Relaxed structures from a DFT study of an adlayer of Me-amd on Al/Ni-terminated NiAl(110)

They can include metastable forms and reference structures, such as a clean host or a free molecule. Learned potentials proposed many of the starting structures, and made any amorphous part.

A slab (Al56C20H45N10Ni56), relaxed in rev-vdW-DF2 with the first 56 atoms held:
187
Lattice="14.112 0 0 -4.704 11.6418 0 0 0 25" pbc="T T F"
Ni 0 0 6
Ni 7.056 0 6
Al 4.704 0.832 6
Al 11.76 0.832 6
Ni 2.352 1.663 6
Ni 9.408 1.663 6
Al 0 2.495 6
Al 7.056 2.495 6
Ni 4.704 3.326 6
Ni 11.76 3.326 6
Al 2.352 4.158 6
Al 9.408 4.158 6
Ni 0 4.989 6
Ni 7.056 4.989 6
Al -2.352 5.821 6
Al 4.704 5.821 6
Ni 2.352 6.652 6
Ni 9.408 6.652 6
Al 0 7.484 6
Al 7.056 7.484 6
Ni -2.352 8.316 6
Ni 4.704 8.316 6
Al 2.352 9.147 6
Al 9.408 9.147 6
Ni 0 9.979 6
Ni 7.056 9.979 6
Al -2.352 10.81 6
Al 4.704 10.81 6
Ni 3.528 0 8.037
Ni 10.584 0 8.037
Al 1.176 0.832 8.037
Al 8.232 0.832 8.037
Ni 5.88 1.663 8.037
Ni 12.936 1.663 8.037
Al 3.528 2.495 8.037
Al 10.584 2.495 8.037
Ni 1.176 3.326 8.037
Ni 8.232 3.326 8.037
Al -1.176 4.158 8.037
Al 5.88 4.158 8.037
Ni 3.528 4.989 8.037
Ni 10.584 4.989 8.037
Al 1.176 5.821 8.037
Al 8.232 5.821 8.037
Ni -1.176 6.652 8.037
Ni 5.88 6.652 8.037
Al 3.528 7.484 8.037
Al 10.584 7.484 8.037
Ni 1.176 8.316 8.037
Ni 8.232 8.316 8.037
Al -1.176 9.147 8.037
Al 5.88 9.147 8.037
Ni -3.528 9.979 8.037
Ni 3.528 9.979 8.037
Al 1.176 10.81 8.037
Al 8.232 10.81 8.037
Al 4.697 0.833 10.039
Al 11.768 0.844 10.015
Ni 2.36 1.666 10.03
Ni 9.39 1.662 10.03
Al -0.01 2.481 10.016
Ni 11.787 3.337 10.034
Al 9.414 4.16 10.015
Al 4.701 5.821 10.011
Ni 2.325 6.641 10.034
Al 0.01 7.496 10.017
Ni -2.36 8.31 10.031
Ni 4.723 8.319 10.029
Al 2.342 9.134 10.017
Al 9.415 9.145 10.039
Ni 0.019 10.001 10.045
Al -2.352 10.81 10.02
Al 4.704 10.811 10.046
Ni 9.388 11.618 10.044
Al 7.061 2.504 10.066
Ni 4.713 3.338 10.147
Al 2.356 4.157 10.054
Ni 0 4.988 10.134
Ni 7.057 4.99 10.116
Al 11.757 5.82 10.053
Al 7.052 7.475 10.066
Ni 7.059 9.989 10.13
Ni 2.348 11.632 10.13
Ni 9.401 6.64 10.151
Ni 10.61 0.051 11.878
Ni 5.858 1.637 11.897
Ni 12.934 1.658 11.929
Ni 1.138 3.292 11.882
Ni 8.284 3.376 11.939
Ni 3.544 5.027 11.911
Ni 10.581 4.954 11.92
Ni 5.826 6.603 11.937
Ni -1.138 6.681 11.883
Ni 1.174 8.316 11.934
Ni 8.252 8.342 11.898
Ni 3.501 9.932 11.878
Ni -3.512 9.98 11.926
Ni -1.193 11.64 11.926
Al 1.163 0.818 12.1
Al 10.593 2.506 12.103
Al 3.517 7.478 12.098
Al -1.164 9.158 12.099
Al 8.234 0.82 12.34
Al 3.488 2.498 12.331
Al 10.625 7.481 12.331
Al 5.876 9.161 12.34
Al 5.868 4.115 12.41
Al -1.17 4.17 12.419
Al 1.179 5.806 12.411
Al 8.246 5.862 12.407
Al 1.176 10.806 12.405
Al 8.229 10.813 12.405
N 8.172 0.454 14.303
H 10.229 0.815 14.334
N 3.552 2.799 14.286
N 5.778 3.468 14.31
H 6.238 6.374 14.33
N 8.328 6.519 14.304
N 10.551 7.197 14.288
H 3.882 9.112 14.331
N 5.933 9.521 14.304
H 1.467 2.643 14.358
H 7.866 3.647 14.352
N -0.932 4.306 14.393
N 0.979 5.652 14.385
H -1.479 7.381 14.37
N 8.043 10.52 14.364
N 1.355 11.105 14.363
H 11.761 2.783 14.527
H 2.867 6.531 14.531
H -0.575 10.316 14.503
H -4.137 11.302 14.506
C 9.374 0.857 15.03
C 2.327 2.558 15.042
C 4.669 3.077 14.958
C 7.042 3.393 15.043
C -0.009 5.029 15.04
C 7.061 6.595 15.032
C 9.434 6.912 14.956
C 4.733 9.111 15.033
C 6.976 10.012 14.991
C 2.422 11.613 14.991
C -2.344 7.458 15.05
C 12.23 3.529 15.187
C 1.994 6.344 15.175
C 0.22 10.674 15.174
C 9.171 10.965 15.177
H 9.31 1.894 15.412
H 7.227 2.377 15.406
H 6.891 7.603 15.424
H 4.819 8.089 15.448
H 2.306 1.541 15.479
H -2.338 8.479 15.479
H 11.416 4.15 15.61
H 1.645 7.324 15.554
H 13.61 0.166 15.843
H 9.596 10.15 15.792
H -0.216 11.502 15.763
H 9.61 0.19 15.871
H 2.186 3.292 15.851
H 7.092 4.084 15.898
H 6.995 5.88 15.867
H -2.199 6.735 15.866
H 4.475 9.798 15.851
H 0.481 9.85 15.864
H 12.721 2.972 16.004
H 2.349 5.74 16.029
C 4.654 2.97 16.468
C -0.074 5.151 16.549
C 9.447 7.015 16.467
C 6.978 10.009 16.506
C 2.416 11.627 16.506
H 4.076 2.096 16.801
H 9.969 7.922 16.801
H 6.166 0.382 16.879
H 7.926 0.592 16.928
H 5.658 2.907 16.894
H 4.166 3.862 16.897
H -1.083 4.961 16.928
H 0.228 6.155 16.87
H 9.996 6.156 16.889
H 8.443 7.009 16.898
H 6.152 9.434 16.932
H 7.917 9.582 16.884
H 2.506 10.603 16.904
H 6.924 11.039 16.896
H 0.604 4.431 17.038

A slab (Al56C20H45N10Ni56), relaxed in rev-vdW-DF2 with the first 56 atoms held:
187
Lattice="14.112 0 0 -4.704 11.6418 0 0 0 25" pbc="T T F"
Ni 0 0 6
Ni 7.056 0 6
Al 4.704 0.832 6
Al 11.76 0.832 6
Ni 2.352 1.663 6
Ni 9.408 1.663 6
Al 0 2.495 6
Al 7.056 2.495 6
Ni 4.704 3.326 6
Ni 11.76 3.326 6
Al 2.352 4.158 6
Al 9.408 4.158 6
Ni 0 4.989 6
Ni 7.056 4.989 6
Al -2.352 5.821 6
Al 4.704 5.821 6
Ni 2.352 6.652 6
Ni 9.408 6.652 6
Al 0 7.484 6
Al 7.056 7.484 6
Ni -2.352 8.316 6
Ni 4.704 8.316 6
Al 2.352 9.147 6
Al 9.408 9.147 6
Ni 0 9.979 6
Ni 7.056 9.979 6
Al -2.352 10.81 6
Al 4.704 10.81 6
Ni 3.528 0 8.037
Ni 10.584 0 8.037
Al 1.176 0.832 8.037
Al 8.232 0.832 8.037
Ni 5.88 1.663 8.037
Ni 12.936 1.663 8.037
Al 3.528 2.495 8.037
Al 10.584 2.495 8.037
Ni 1.176 3.326 8.037
Ni 8.232 3.326 8.037
Al -1.176 4.158 8.037
Al 5.88 4.158 8.037
Ni 3.528 4.989 8.037
Ni 10.584 4.989 8.037
Al 1.176 5.821 8.037
Al 8.232 5.821 8.037
Ni -1.176 6.652 8.037
Ni 5.88 6.652 8.037
Al 3.528 7.484 8.037
Al 10.584 7.484 8.037
Ni 1.176 8.316 8.037
Ni 8.232 8.316 8.037
Al -1.176 9.147 8.037
Al 5.88 9.147 8.037
Ni -3.528 9.979 8.037
Ni 3.528 9.979 8.037
Al 1.176 10.81 8.037
Al 8.232 10.81 8.037
Al 11.752 0.835 10.014
Ni 2.371 1.662 10.031
Ni 9.379 1.658 10.019
Al -0.002 2.49 10.05
Al 7.046 2.498 10.012
Ni 11.784 3.322 10.033
Al 2.346 4.158 10.026
Al -2.346 5.817 10.027
Ni 2.329 6.652 10.026
Al 0.001 7.482 10.04
Al 7.069 7.484 10.009
Ni -2.371 8.311 10.028
Ni 4.734 8.322 10.017
Al 2.359 9.142 10.014
Ni 0.027 9.994 10.034
Al -2.35 10.811 9.994
Al 4.704 10.811 10.049
Ni 9.385 11.624 10.037
Al 4.706 0.835 10.059
Ni 4.697 3.349 10.15
Al 9.403 4.154 10.067
Ni 7.058 4.993 10.118
Al 4.711 5.825 10.07
Ni 9.418 6.63 10.148
Al 9.405 9.143 10.057
Ni 7.053 9.985 10.142
Ni 2.354 11.636 10.139
Ni 0.001 4.986 10.16
Ni 10.585 0.039 11.899
Ni 12.898 1.624 11.92
Ni 5.914 1.69 11.902
Ni 1.214 3.32 11.916
Ni 8.148 3.279 11.933
Ni 3.436 5 11.918
Ni 10.67 4.977 11.918
Ni -1.205 6.658 11.912
Ni 5.97 6.713 11.929
Ni 1.203 8.334 11.909
Ni 8.202 8.289 11.905
Ni 3.522 9.944 11.897
Ni -3.493 10.019 11.899
Ni -1.209 11.602 11.908
Al 1.151 0.848 12.095
Al 10.553 2.505 12.097
Al 3.552 7.472 12.085
Al -1.154 9.136 12.078
Al 8.233 0.805 12.436
Al 3.53 2.454 12.35
Al -1.151 4.134 12.417
Al 5.821 4.182 12.385
Al 1.144 5.842 12.428
Al 8.3 5.817 12.4
Al 10.588 7.534 12.357
Al 5.872 9.177 12.428
Al 1.171 10.823 12.406
Al 8.231 10.788 12.403
N 3.771 2.519 14.316
H 7.921 3.811 14.312
N 5.178 4.367 14.277
N 8.94 5.649 14.296
H 6.159 6.226 14.302
N 10.452 7.422 14.332
N 8.062 0.544 14.402
H 2.872 0.645 14.441
H 12.3 2.284 14.412
N -0.767 4.092 14.368
N 0.798 5.817 14.388
N 5.992 9.489 14.391
N 8.078 10.536 14.367
N 1.365 10.961 14.38
H 1.887 7.594 14.453
H 4.102 8.611 14.487
H -2.504 9.151 14.467
H -0.07 9.456 14.518
H -4.03 11.112 14.476
H 10.018 1.257 14.552
C 4.379 3.521 14.948
C 8.563 4.413 14.977
C 0.033 4.932 15.037
C 5.527 5.61 14.964
C 9.804 6.44 14.957
C 7.03 10.038 15.034
C 2.32 11.627 15.039
C 3.036 1.523 15.087
C 12.683 3.034 15.124
C -2.756 8.28 15.092
C 9.217 11.009 15.15
C 9.178 1.011 15.22
H 9.452 3.799 15.196
H 4.628 6.207 15.187
C 1.509 6.834 15.157
C 4.851 9.03 15.177
C 0.4 10.205 15.174
H -1.811 7.762 15.344
H 2.04 1.89 15.404
H 13.734 0.355 15.607
H -0.406 10.829 15.596
H 11.825 3.409 15.716
H 2.376 6.424 15.708
H 4.351 9.852 15.716
H 8.936 1.911 15.809
H -0.74 2.512 15.809
H 9.534 0.235 15.919
H 8.014 4.587 15.92
H 6.079 5.439 15.905
H 0.851 7.356 15.871
H 5.124 8.246 15.903
H 9.504 10.305 15.946
H 3.592 1.185 15.976
H -3.211 8.667 16.018
H 0.885 9.655 15.996
C 4.148 3.761 16.423
C 10.071 6.143 16.416
C 6.923 0.119 16.545
C 0.079 4.832 16.546
H 10.539 5.15 16.514
C 7.051 10.085 16.547
H 3.734 4.769 16.578
H 0.591 3.9 16.841
H 5.874 0.137 16.865
H 7.403 1.042 16.89
H 3.453 3.042 16.863
H 10.736 6.872 16.883
H 7.707 9.29 16.941
H 7.45 11.043 16.907
H 5.097 3.718 16.983
H -0.934 4.787 16.972
H 0.614 5.664 17.009
H 9.132 6.107 16.989
H 6.059 9.941 16.984
H 2.708 10.919 17.065

A slab (Al56C20H45N10Ni56), relaxed in rev-vdW-DF2 with the first 56 atoms held:
187
Lattice="14.112 0 0 -4.704 11.6418 0 0 0 25" pbc="T T F"
Ni 0 0 6
Ni 7.056 0 6
Al 4.704 0.832 6
Al 11.76 0.832 6
Ni 2.352 1.663 6
Ni 9.408 1.663 6
Al 0 2.495 6
Al 7.056 2.495 6
Ni 4.704 3.326 6
Ni 11.76 3.326 6
Al 2.352 4.158 6
Al 9.408 4.158 6
Ni 0 4.989 6
Ni 7.056 4.989 6
Al -2.352 5.821 6
Al 4.704 5.821 6
Ni 2.352 6.652 6
Ni 9.408 6.652 6
Al 0 7.484 6
Al 7.056 7.484 6
Ni -2.352 8.316 6
Ni 4.704 8.316 6
Al 2.352 9.147 6
Al 9.408 9.147 6
Ni 0 9.979 6
Ni 7.056 9.979 6
Al -2.352 10.81 6
Al 4.704 10.81 6
Ni 3.528 0 8.037
Ni 10.584 0 8.037
Al 1.176 0.832 8.037
Al 8.232 0.832 8.037
Ni 5.88 1.663 8.037
Ni 12.936 1.663 8.037
Al 3.528 2.495 8.037
Al 10.584 2.495 8.037
Ni 1.176 3.326 8.037
Ni 8.232 3.326 8.037
Al -1.176 4.158 8.037
Al 5.88 4.158 8.037
Ni 3.528 4.989 8.037
Ni 10.584 4.989 8.037
Al 1.176 5.821 8.037
Al 8.232 5.821 8.037
Ni -1.176 6.652 8.037
Ni 5.88 6.652 8.037
Al 3.528 7.484 8.037
Al 10.584 7.484 8.037
Ni 1.176 8.316 8.037
Ni 8.232 8.316 8.037
Al -1.176 9.147 8.037
Al 5.88 9.147 8.037
Ni -3.528 9.979 8.037
Ni 3.528 9.979 8.037
Al 1.176 10.81 8.037
Al 8.232 10.81 8.037
Al 4.713 0.842 10.021
Al 11.765 0.815 10.009
Ni 9.399 1.627 10.034
Ni 2.377 1.687 10.013
Al -0.003 2.487 10.037
Al 7.058 2.485 10.039
Al 9.403 4.137 9.998
Al 2.359 4.173 10.035
Ni 7.044 4.949 10.017
Al 4.704 5.821 10.025
Ni 2.368 6.69 10.008
Al 7.045 7.451 10.015
Al 2.363 9.156 10.009
Ni 7.047 9.936 10.035
Ni 0.023 10.004 10.007
Al 4.713 10.796 10.045
Ni -4.691 11.612 10.033
Ni 4.7 3.342 10.146
Ni 11.777 3.325 10.076
Ni -0.026 4.992 10.109
Al -2.328 5.824 10.141
Ni 9.431 6.649 10.078
Al -0.015 7.476 10.087
Ni 4.712 8.298 10.145
Al 9.446 9.146 10.118
Al -2.371 10.786 10.085
Ni 2.356 11.637 10.125
Ni -2.366 8.283 10.189
Ni 3.57 0.086 11.908
Ni 12.925 1.596 11.924
Ni 5.878 1.667 11.901
Ni 8.245 3.289 11.918
Ni 1.176 3.359 11.906
Ni 10.479 4.899 11.922
Ni 3.563 5.045 11.919
Ni 5.863 6.598 11.926
Ni 8.126 8.259 11.898
Ni 1.267 8.395 11.917
Ni 3.517 9.959 11.899
Ni 5.907 11.614 11.917
Al 1.194 0.886 12.047
Al 10.568 2.442 12.105
Al 8.172 5.777 12.102
Al 1.26 5.861 12.081
Al -1.086 9.23 12.052
Al 8.223 10.781 12.087
Ni -1.1 6.648 12.181
Ni -3.48 9.966 12.217
Al -1.202 4.109 12.322
Al 10.543 7.429 12.317
Al 8.245 0.804 12.394
Al 3.522 2.542 12.419
Al 5.893 4.131 12.429
Al 5.853 9.13 12.431
Al 1.191 10.846 12.45
Al 3.546 7.498 12.497
N -0.828 6.493 14.156
N 10.297 7.564 14.243
N -3.568 9.865 14.208
N -1.144 4.208 14.265
H 10.304 5.477 14.35
H 1.845 0.177 14.396
N 8.167 0.467 14.352
H 10.251 0.609 14.39
H 12.553 2.169 14.351
H 1.54 2.619 14.384
N 3.592 2.996 14.36
N 5.8 3.717 14.373
H 7.884 3.83 14.425
N 5.763 8.905 14.397
H 7.759 9.516 14.412
N 1.286 11.298 14.384
N 3.784 7.669 14.461
H 0.374 8.203 14.46
H -0.725 10.763 14.454
H 2.125 6.411 14.624
H -1.372 8.471 14.604
C -0.564 7.756 14.834
C -0.876 5.374 14.876
C 10.32 8.742 14.886
C 7.073 0.104 15.029
C 12.769 2.996 15.05
C 4.678 3.404 15.028
C 10.098 6.339 15.009
C -3.451 11.098 14.979
C 9.406 0.683 15.096
C 2.333 2.906 15.094
C 7.037 3.89 15.13
C 4.787 8.296 15.083
C 6.952 9.321 15.136
C 0.055 11.115 15.145
H -4.437 11.564 15.178
C 2.8 6.978 15.285
H 9.055 6.233 15.365
H 2.032 3.877 15.527
H 4.39 0.423 15.575
H 9.45 1.687 15.561
H -0.45 2.697 15.629
H 7.09 4.877 15.628
H 11.911 3.084 15.743
H 6.8 10.248 15.72
H 7.314 8.528 15.812
H 2.367 2.154 15.904
H 7.181 3.099 15.884
H 10.775 6.268 15.876
H -0.503 7.674 15.93
H 2.177 7.673 15.877
H -2.926 10.958 15.941
H 4.86 11.56 15.874
H 3.269 6.254 15.975
H 0.162 10.373 15.958
C -0.597 5.393 16.367
C 10.108 8.78 16.385
C 7.042 0.187 16.539
C 4.604 3.525 16.535
H 0.374 5.866 16.574
C 4.83 8.293 16.596
H 9.543 7.909 16.731
H 9.563 9.682 16.689
H 3.73 4.129 16.82
H -0.572 4.382 16.784
H 6.097 0.63 16.88
H 7.865 0.786 16.94
H -1.362 5.961 16.918
H -3.036 8.781 16.916
H 4.467 2.537 17.006
H 5.496 3.991 16.961
H 5.266 7.35 16.972
H 3.821 8.373 17.018
H 5.433 9.118 16.989
H 2.397 10.821 16.985

A slab (Al56C24H54N12Ni56), relaxed in rev-vdW-DF2 with the first 56 atoms held:
202
Lattice="14.112 0 0 -4.704 11.6418 0 0 0 25" pbc="T T F"
Ni 0 0 6
Ni 7.056 0 6
Al 4.704 0.832 6
Al 11.76 0.832 6
Ni 2.352 1.663 6
Ni 9.408 1.663 6
Al 0 2.495 6
Al 7.056 2.495 6
Ni 4.704 3.326 6
Ni 11.76 3.326 6
Al 2.352 4.158 6
Al 9.408 4.158 6
Ni 0 4.989 6
Ni 7.056 4.989 6
Al -2.352 5.821 6
Al 4.704 5.821 6
Ni 2.352 6.652 6
Ni 9.408 6.652 6
Al 0 7.484 6
Al 7.056 7.484 6
Ni -2.352 8.316 6
Ni 4.704 8.316 6
Al 2.352 9.147 6
Al 9.408 9.147 6
Ni 0 9.979 6
Ni 7.056 9.979 6
Al -2.352 10.81 6
Al 4.704 10.81 6
Ni 3.528 0 8.037
Ni 10.584 0 8.037
Al 1.176 0.832 8.037
Al 8.232 0.832 8.037
Ni 5.88 1.663 8.037
Ni 12.936 1.663 8.037
Al 3.528 2.495 8.037
Al 10.584 2.495 8.037
Ni 1.176 3.326 8.037
Ni 8.232 3.326 8.037
Al -1.176 4.158 8.037
Al 5.88 4.158 8.037
Ni 3.528 4.989 8.037
Ni 10.584 4.989 8.037
Al 1.176 5.821 8.037
Al 8.232 5.821 8.037
Ni -1.176 6.652 8.037
Ni 5.88 6.652 8.037
Al 3.528 7.484 8.037
Al 10.584 7.484 8.037
Ni 1.176 8.316 8.037
Ni 8.232 8.316 8.037
Al -1.176 9.147 8.037
Al 5.88 9.147 8.037
Ni -3.528 9.979 8.037
Ni 3.528 9.979 8.037
Al 1.176 10.81 8.037
Al 8.232 10.81 8.037
Al 4.716 0.845 10.008
Al 11.773 0.848 10.005
Ni 2.38 1.684 9.998
Ni 9.434 1.685 9.999
Al 0.011 2.502 10.01
Al 7.065 2.501 10.011
Al 2.342 4.157 10.001
Al 9.397 4.157 10.001
Ni -0.023 4.981 10.007
Ni 7.033 4.98 10.007
Al 4.692 5.818 10.03
Al 11.749 5.821 10.031
Al -2.347 10.812 10.031
Al 4.706 10.81 10.033
Ni 2.331 11.62 10.038
Ni 9.388 11.623 10.035
Ni 4.704 3.332 10.128
Ni 11.76 3.335 10.127
Ni 2.353 6.681 10.072
Ni 9.41 6.681 10.072
Al 0.014 7.512 10.088
Al 7.071 7.511 10.09
Al 2.312 9.131 10.107
Al 9.367 9.131 10.104
Ni -2.364 8.309 10.159
Ni 4.689 8.307 10.156
Ni -0.001 9.983 10.175
Ni 7.055 9.985 10.172
Ni 3.572 0.086 11.891
Ni 10.631 0.095 11.885
Ni 5.892 1.681 11.878
Ni 12.951 1.687 11.874
Ni 1.189 3.323 11.904
Ni 8.242 3.324 11.904
Ni 3.49 4.951 11.889
Ni 10.546 4.955 11.887
Ni -1.183 6.574 11.909
Ni 5.871 6.569 11.908
Ni -3.537 10.023 11.896
Ni 3.519 10.02 11.905
Al 1.207 0.876 12.047
Al 8.259 0.877 12.047
Al 1.156 5.765 12.045
Al 8.212 5.768 12.047
Ni 1.114 8.354 12.181
Ni 8.175 8.357 12.187
Al 3.523 7.416 12.315
Al 10.58 7.423 12.316
Al -1.252 9.173 12.297
Al 5.812 9.166 12.271
Al 1.198 10.888 12.342
Al 8.255 10.892 12.327
Al -1.185 4.127 12.438
Al 5.87 4.124 12.442
Al 3.528 2.509 12.463
Al 10.583 2.514 12.457
N 5.061 9.413 14.115
H -1.361 11.389 14.099
H 5.759 11.388 14.084
N 1.022 8.471 14.157
N 8.076 8.49 14.171
N -1.968 9.389 14.164
N 3.958 7.392 14.262
N 11.02 7.376 14.259
N 1.428 10.735 14.279
N 8.49 10.755 14.26
H 6.303 1.161 14.379
H 13.386 1.181 14.36
N 3.706 2.706 14.443
N 10.76 2.709 14.438
N -1.277 3.764 14.404
N 5.777 3.768 14.409
H 3.376 5.392 14.362
H 10.405 5.384 14.362
H -0.413 6.969 14.427
H 6.642 6.986 14.412
H 0.747 4.248 14.479
H 7.796 4.27 14.486
H 1.823 1.828 14.614
H 8.868 1.849 14.608
H 1.251 6.419 14.556
H 8.304 6.442 14.589
C 0.583 7.256 14.811
C 7.627 7.277 14.821
C -1.744 10.661 14.839
C 5.311 10.674 14.8
C -2.518 8.4 14.884
C 4.53 8.429 14.861
C 1.263 9.55 14.891
C 8.33 9.577 14.889
C 3.719 6.186 15.047
C 10.768 6.173 15.042
C 6.266 0.304 15.072
C 13.333 0.323 15.051
C 4.747 3.244 15.083
C 11.804 3.242 15.079
C -0.093 4.103 15.178
C 6.957 4.121 15.184
H -2.689 11.066 15.236
H 4.367 11.116 15.156
C 2.623 2.2 15.27
C 9.673 2.212 15.264
H 4.644 5.837 15.532
H 11.691 5.81 15.52
H 0.135 0.339 15.676
H 7.189 0.331 15.682
H 5.405 0.455 15.749
H 12.465 0.482 15.719
H -1.006 10.604 15.655
H 6.002 10.574 15.654
H -0.216 5.029 15.772
H 6.824 5.048 15.773
H 2.948 6.329 15.825
H 10.012 6.33 15.832
H 2.95 1.375 15.928
H 9.991 1.384 15.922
H 2.189 2.982 15.911
H 9.246 2.999 15.906
H 0.186 3.292 15.867
H 7.242 3.315 15.876
H 0.529 7.326 15.91
H 7.538 7.35 15.918
C -2.43 8.39 16.395
C 4.632 8.514 16.368
C 1.35 9.479 16.404
C 8.467 9.567 16.398
C 4.728 3.268 16.598
C 11.785 3.264 16.594
H -1.594 7.738 16.703
H 1.822 8.549 16.738
H 5.688 8.486 16.679
H 4.218 9.464 16.73
H 9.351 10.151 16.688
H 8.58 8.562 16.813
H -2.25 9.386 16.808
H 1.938 10.315 16.799
H 4.107 7.697 16.871
H 10.775 7.981 16.854
H 0.355 9.533 16.875
H 7.603 10.045 16.89
H 4.813 2.25 17.013
H 11.858 2.244 17.007
H 3.771 3.675 16.957
H 10.833 3.681 16.953
H -1.519 3.863 17.02
H 5.53 3.876 17.023

A slab (Al56C24H54N12Ni56), relaxed in rev-vdW-DF2 with the first 56 atoms held:
202
Lattice="14.112 0 0 -4.704 11.6418 0 0 0 25" pbc="T T F"
Ni 0 0 6
Ni 7.056 0 6
Al 4.704 0.832 6
Al 11.76 0.832 6
Ni 2.352 1.663 6
Ni 9.408 1.663 6
Al 0 2.495 6
Al 7.056 2.495 6
Ni 4.704 3.326 6
Ni 11.76 3.326 6
Al 2.352 4.158 6
Al 9.408 4.158 6
Ni 0 4.989 6
Ni 7.056 4.989 6
Al -2.352 5.821 6
Al 4.704 5.821 6
Ni 2.352 6.652 6
Ni 9.408 6.652 6
Al 0 7.484 6
Al 7.056 7.484 6
Ni -2.352 8.316 6
Ni 4.704 8.316 6
Al 2.352 9.147 6
Al 9.408 9.147 6
Ni 0 9.979 6
Ni 7.056 9.979 6
Al -2.352 10.81 6
Al 4.704 10.81 6
Ni 3.528 0 8.037
Ni 10.584 0 8.037
Al 1.176 0.832 8.037
Al 8.232 0.832 8.037
Ni 5.88 1.663 8.037
Ni 12.936 1.663 8.037
Al 3.528 2.495 8.037
Al 10.584 2.495 8.037
Ni 1.176 3.326 8.037
Ni 8.232 3.326 8.037
Al -1.176 4.158 8.037
Al 5.88 4.158 8.037
Ni 3.528 4.989 8.037
Ni 10.584 4.989 8.037
Al 1.176 5.821 8.037
Al 8.232 5.821 8.037
Ni -1.176 6.652 8.037
Ni 5.88 6.652 8.037
Al 3.528 7.484 8.037
Al 10.584 7.484 8.037
Ni 1.176 8.316 8.037
Ni 8.232 8.316 8.037
Al -1.176 9.147 8.037
Al 5.88 9.147 8.037
Ni -3.528 9.979 8.037
Ni 3.528 9.979 8.037
Al 1.176 10.81 8.037
Al 8.232 10.81 8.037
Ni 0.029 0.016 10.008
Al 4.703 0.831 10.03
Al 11.762 0.834 10.003
Ni 9.381 1.649 10.007
Al -0.009 2.483 10.019
Al 7.047 2.498 9.984
Ni 4.681 3.319 9.992
Al 2.34 4.156 10.037
Al 9.4 4.151 10.025
Al 2.361 9.146 10.034
Al 9.417 9.154 10.022
Ni 0.021 9.985 9.994
Al -2.347 10.804 9.99
Al 4.713 10.823 10.019
Ni 7.06 0.003 10.114
Ni 2.347 1.657 10.118
Ni 11.785 3.341 10.055
Ni 7.073 5.022 10.088
Al -2.325 5.833 10.097
Al 4.727 5.846 10.09
Al -0.024 7.458 10.089
Al 7.028 7.473 10.099
Ni -2.371 8.279 10.087
Ni 7.032 9.966 10.057
Ni -0.014 4.991 10.158
Ni 2.35 6.651 10.17
Ni 9.41 6.653 10.152
Ni 4.715 8.312 10.153
Ni 10.591 0.026 11.905
Ni 12.934 1.643 11.91
Ni 5.901 1.675 11.868
Ni 1.134 3.272 11.897
Ni 8.181 3.252 11.89
Ni 3.544 4.898 11.907
Ni 10.563 4.942 11.889
Ni 1.157 8.406 11.907
Ni 8.26 8.369 11.888
Ni -3.487 10.034 11.901
Ni 3.564 10.03 11.892
Ni -1.193 11.626 11.869
Al 5.866 4.102 12.038
Al -1.172 9.201 12.039
Al 10.545 2.463 12.06
Al 8.277 10.846 12.058
Ni -1.167 6.633 12.167
Ni 5.867 6.674 12.175
Al -1.215 4.091 12.347
Al 1.222 5.779 12.297
Al 8.25 5.777 12.298
Al 3.48 7.524 12.291
Al 10.553 7.528 12.335
Al 5.912 9.219 12.322
Al 3.53 2.437 12.407
Al 1.177 10.866 12.409
Al 1.176 0.833 12.463
Al 8.237 0.821 12.464
N -1.126 6.545 14.138
H 1.214 3.642 14.195
H 8.141 3.632 14.207
N 8.824 5.608 14.2
N 1.774 5.652 14.21
N 5.857 6.787 14.154
N 2.928 7.647 14.199
N 6.29 9.047 14.237
H 3.58 9.632 14.24
N -1.554 4.288 14.275
N 9.987 7.603 14.259
H -3.539 9.601 14.299
N 8.004 0.668 14.444
N 1.418 0.975 14.441
N 3.489 2.049 14.378
H 12.382 2.223 14.428
H 5.473 2.684 14.419
H 4.469 5.249 14.37
H 0.278 8.073 14.362
H -0.77 10.638 14.42
H 6.473 11.113 14.39
N 1.221 11.252 14.379
H 9.854 1.607 14.629
H -1.392 8.58 14.596
H 9.005 11.626 14.617
H 6.137 4.762 14.66
C 5.42 5.581 14.822
C -0.688 7.757 14.794
C 1.525 4.409 14.927
C 8.593 4.357 14.907
C -1.39 5.478 14.877
C 2.358 6.648 14.877
C 9.413 6.583 14.898
C 6.151 7.866 14.864
C 3.207 8.866 14.942
C 10.225 8.829 15.008
C 6.51 10.229 15.048
C 6.947 0.137 15.067
C 2.47 1.517 15.065
C 4.649 2.509 15.13
C 12.368 3.103 15.092
C 0.055 10.808 15.131
C 0.37 0.405 15.275
C 9.064 1.21 15.282
H 9.544 3.925 15.255
H 2.437 4.056 15.426
H 2.294 9.253 15.416
H 9.296 9.201 15.47
H 11.407 3.096 15.639
H 7.488 10.232 15.563
H 4.451 3.447 15.68
H 0.726 4.492 15.677
H 3.963 8.72 15.728
H 0.242 9.872 15.687
H -0.934 2.979 15.834
H 7.921 4.468 15.779
H -3.122 8.722 15.799
H 5.728 10.347 15.821
H 9.526 0.453 15.935
H -0.12 1.15 15.923
H 5.005 1.767 15.857
H 8.705 2.028 15.929
H 5.26 5.69 15.907
H -0.566 7.666 15.886
H -3.956 11.239 15.924
H -0.294 11.558 15.853
C -1.481 5.578 16.389
C 9.434 6.475 16.407
C 2.37 6.687 16.388
C 6.346 7.843 16.366
C 6.961 0.109 16.583
C 2.451 1.549 16.581
H 7.271 8.377 16.624
H 10.015 5.592 16.704
H -1.975 6.504 16.7
H 1.754 7.53 16.743
H 12.07 4.736 16.809
H 1.979 5.767 16.833
H 8.425 6.324 16.808
H 6.415 6.832 16.774
H 3.388 6.854 16.772
H 1.522 2.027 16.929
H -0.484 5.568 16.859
H 9.873 7.353 16.889
H 5.532 8.366 16.895
H 3.17 11.246 16.935
H 2.454 0.531 17.002
H 6.988 1.129 17
H 3.292 2.101 17.007
H 1.399 11.227 17.009
